Relaxed point defects in LaGe3 (Cmcm)

Each is one defect in a periodic cell, named by the atoms that it adds and removes. Nearby atoms may have rearranged, and its site needn't be the most stable one. Unless it was free, the lattice is the bulk crystal's, which may come from another functional.

Ga in place of one La atom (GaGe54La17), relaxed in r2SCAN:
72
Lattice="0 0 11.9482 6.1825 -11.3232 0 24.7298 -22.6465 0" pbc="T T T"
Ge 24.731 -27.177 0.997
Ge 22.653 -23.447 0.997
La 20.664 -20.724 0.997
Ge 18.546 -18.317 0.999
Ge 14.838 -18.099 0.997
Ge 14.314 -15.723 0.997
Ge 8.267 -12.124 0.997
Ge 12.369 -12.132 0.997
La 10.255 -9.402 0.997
Ga 6.185 -7.425 0.997
Ge 3.716 -6.773 0.997
Ge 4.229 -4.396 0.997
Ge 12.368 -15.658 2.912
Ge 26.794 -29.559 3.01
La 24.734 -24.685 2.981
Ge 18.551 -21.935 2.973
Ge 22.768 -21.945 2.952
Ge 16.498 -18.236 3.006
La 10.291 -13.337 3.005
La 14.446 -13.337 3.004
Ge 8.15 -10.621 2.952
Ge 26.744 -27.101 3.064
Ge 16.542 -15.778 3.063
Ge 6.187 -6.71 3.429
Ge 24.73 -27.157 4.935
Ge 22.689 -23.417 4.97
La 16.465 -20.704 4.961
La 20.636 -20.704 4.961
Ge 14.446 -18.283 4.998
Ge 14.521 -15.825 5.033
Ge 8.23 -12.092 4.971
Ge 12.369 -12.085 4.986
La 6.185 -9.372 4.959
Ge 4.105 -6.96 4.995
Ge 4.03 -4.503 5.036
Ge 18.551 -18.293 5.103
Ge 26.664 -29.553 6.972
Ge 26.823 -27.094 6.97
La 24.734 -24.685 6.971
Ge 18.551 -21.898 6.971
Ge 22.691 -21.933 6.971
Ge 16.627 -18.231 6.972
Ge 12.369 -15.758 6.97
Ge 16.462 -15.772 6.971
La 10.31 -13.341 6.971
La 14.427 -13.341 6.971
Ge 8.228 -10.608 6.971
Ge 6.195 -6.894 6.971
Ge 18.551 -18.293 8.84
Ge 14.447 -18.283 8.944
Ge 14.522 -15.825 8.911
Ge 4.104 -6.96 8.947
Ge 4.03 -4.503 8.908
Ge 24.73 -27.157 9.007
Ge 22.689 -23.417 8.972
La 16.465 -20.704 8.981
La 20.636 -20.705 8.981
Ge 8.23 -12.092 8.971
Ge 12.369 -12.086 8.956
La 6.185 -9.372 8.982
Ge 6.187 -6.709 10.512
Ge 26.793 -29.559 10.932
Ge 26.744 -27.101 10.877
Ge 16.499 -18.236 10.937
Ge 16.543 -15.778 10.878
La 10.291 -13.336 10.937
La 14.446 -13.337 10.938
La 24.734 -24.685 10.961
Ge 18.551 -21.936 10.969
Ge 22.769 -21.945 10.99
Ge 12.368 -15.657 11.026
Ge 8.149 -10.621 10.99

Ga in place of one Ge atom (GaGe53La18), relaxed in r2SCAN:
72
Lattice="0 0 11.9482 6.1825 -11.3232 0 24.7298 -22.6465 0" pbc="T T T"
Ga 24.829 -27.207 1.002
Ge 22.686 -23.411 0.997
La 16.464 -20.664 0.996
La 20.634 -20.664 0.995
Ge 18.537 -18.351 0.988
Ge 14.331 -18.218 0.989
Ge 14.575 -15.776 0.999
Ge 8.235 -12.094 0.996
Ge 12.37 -12.019 0.998
La 6.184 -9.339 0.998
Ge 4.188 -6.895 0.992
Ge 3.958 -4.45 0.996
Ge 6.15 -6.847 2.945
Ge 26.65 -29.489 2.97
Ge 26.866 -27.039 3.037
La 24.733 -24.633 3.01
Ge 18.552 -21.87 2.999
Ge 22.676 -21.914 2.985
Ge 16.646 -18.169 2.988
La 10.324 -13.3 2.977
La 14.417 -13.3 2.976
Ge 8.245 -10.599 2.985
Ge 12.367 -15.721 3.125
Ge 16.404 -15.723 3.057
Ge 14.435 -15.798 4.936
Ge 4.049 -4.471 4.932
Ge 24.716 -27.099 5.041
Ge 22.669 -23.388 4.982
La 16.492 -20.648 4.979
La 20.617 -20.646 4.979
Ge 18.566 -18.233 4.976
Ge 8.259 -12.073 4.983
Ge 12.374 -12.061 4.979
La 6.192 -9.336 4.965
Ge 14.423 -18.25 5.085
Ge 4.172 -6.924 5.055
Ge 26.771 -29.497 6.974
Ge 26.791 -27.037 6.968
La 24.738 -24.621 6.972
Ge 18.557 -21.895 6.97
Ge 22.676 -21.888 6.971
Ge 16.464 -18.172 6.976
Ge 12.412 -15.722 6.993
Ge 16.543 -15.716 6.968
La 10.319 -13.317 6.969
La 14.436 -13.314 6.97
Ge 8.253 -10.571 6.971
Ge 6.155 -6.856 6.966
Ge 24.719 -27.1 8.912
Ge 14.44 -18.252 8.889
Ge 4.15 -6.925 8.917
Ge 22.669 -23.389 8.96
La 16.494 -20.651 8.963
La 20.616 -20.65 8.962
Ge 18.566 -18.235 8.962
Ge 14.42 -15.798 9.004
Ge 8.259 -12.073 8.959
Ge 12.374 -12.065 8.96
La 6.192 -9.333 8.975
Ge 4.065 -4.469 9.003
Ge 12.364 -15.719 10.817
Ge 26.864 -27.04 10.897
La 24.733 -24.633 10.933
Ge 18.552 -21.875 10.943
Ge 16.61 -18.171 10.943
Ge 16.4 -15.723 10.872
Ge 26.696 -29.493 10.951
Ge 22.678 -21.914 10.957
La 10.323 -13.3 10.965
La 14.417 -13.299 10.967
Ge 8.243 -10.597 10.957
Ge 6.153 -6.845 11
